Relaxed surfaces of SnAt2 (P-3m1)

Miller indices refer to the conventional cell with roughly a = 4.6 Å, c = 7.3 Å. A slab's termination, or an adsorbate's site, needn't be the most stable one. Unless it was free, the lattice is the bulk crystal's, which may come from another functional.

A (0001) slab (4 At and 2 Sn atoms), relaxed in r2SCAN:
6
Lattice="4.5991 0 0 -2.2996 3.983 0 0 0 25.7864" pbc="T T F"
At 2.3 1.328 7.271
Sn 0 0 9.198
At 0 2.655 11.133
At 2.3 1.328 14.653
Sn 0 0 16.589
At 0 2.655 18.516

A (01-13) slab (16 At and 8 Sn atoms), relaxed in r2SCAN:
24
Lattice="4.5991 0 0 -2.2996 14.0682 0 0 0 31.0938" pbc="T T F"
At 2.3 2.21 7.28
Sn 2.3 13.978 8.336
At 0 11.987 9.179
At 0 5.57 9.327
Sn 2.3 3.451 10.159
At 0 1.187 11.115
At 2.3 8.906 11.464
Sn 0 6.762 12.436
At 2.3 4.615 13.329
At 0 12.299 13.562
Sn 2.3 10.159 14.494
At 0 8.005 15.452
At 0 1.607 15.641
Sn 0 13.522 16.599
At 2.3 11.382 17.532
At 2.299 4.998 17.764
Sn 0 2.851 18.658
At 2.299 0.706 19.63
At 0 8.426 19.979
Sn 2.299 6.161 20.935
At 0 4.042 21.767
At 2.299 11.694 21.915
Sn 0 9.703 22.757
At 2.299 7.402 23.814

A (01-12) slab (12 At and 6 Sn atoms), relaxed in r2SCAN:
18
Lattice="4.5991 0 0 0 10.8901 0 0 0 29.0927" pbc="T T F"
At 2.3 2.346 7.298
Sn 0 10.766 7.886
At 2.3 8.647 8.322
At 0 5.237 9.928
Sn 2.3 3.006 10.346
At 0 0.584 10.851
At 2.3 8.115 12.701
Sn 0 5.801 13.249
At 2.3 3.539 13.715
At 0 0.139 15.378
Sn 2.3 8.766 15.844
At 0 6.452 16.392
At 2.3 3.093 18.242
Sn 0 0.672 18.747
At 2.3 9.331 19.165
At 0 5.921 20.77
Sn 2.3 3.802 21.207
At 0 1.332 21.795

A (10-13) slab (16 At and 8 Sn atoms), relaxed in r2SCAN:
24
Lattice="4.5991 0 0 2.2996 14.0682 0 0 0 33.8969" pbc="T T F"
At 4.601 0.534 7.288
Sn 2.301 0.472 9.436
At 4.6 11.488 9.385
At 2.301 7.957 11.419
Sn 2.301 11.335 11.822
At 4.601 0.385 11.991
At 4.6 4.551 13.517
Sn 4.6 7.792 13.725
At 4.6 11.111 14.095
At 2.299 1.162 15.692
Sn 2.3 4.451 15.883
At 2.3 7.709 16.091
At 2.299 11.887 17.806
Sn 4.599 1.078 18.014
At 4.6 4.366 18.205
At 4.598 8.486 19.802
Sn 4.598 11.804 20.172
At 2.299 0.977 20.38
At 2.298 5.143 21.906
Sn 2.298 8.261 22.075
At 2.298 11.64 22.477
Sn 4.597 5.056 24.461
At 4.598 8.109 24.512
At 2.298 4.994 26.609
